Relaxed structures from a DFT study of gaseous PbCl2; name: lead dichloride

They can include metastable forms and fragments. An ion may have rearranged or come apart. Learned potentials proposed many of the starting structures.

The neutral form of PbCl2 (2 Cl and 1 Pb atoms, singlet), relaxed in ωB97X-D3(BJ):
3
pbc="F F F"
Pb 0.442 0.895 0.368
Cl -1.77 -0.062 0.738
Cl 1.328 -0.833 -1.106

The cation of PbCl2 (2 Cl and 1 Pb atoms, charge +1, doublet), relaxed in ωB97X-D3(BJ):
3
pbc="F F F"
Pb 0.516 1.233 0.519
Cl -1.386 -0.411 0.374
Cl 0.871 -0.822 -0.892

The anion of PbCl2 (2 Cl and 1 Pb atoms, charge -1, doublet), relaxed in ωB97X-D3(BJ):
3
pbc="F F F"
Pb 0.512 0.928 0.326
Cl -1.855 0.054 0.874
Cl 1.343 -0.981 -1.2
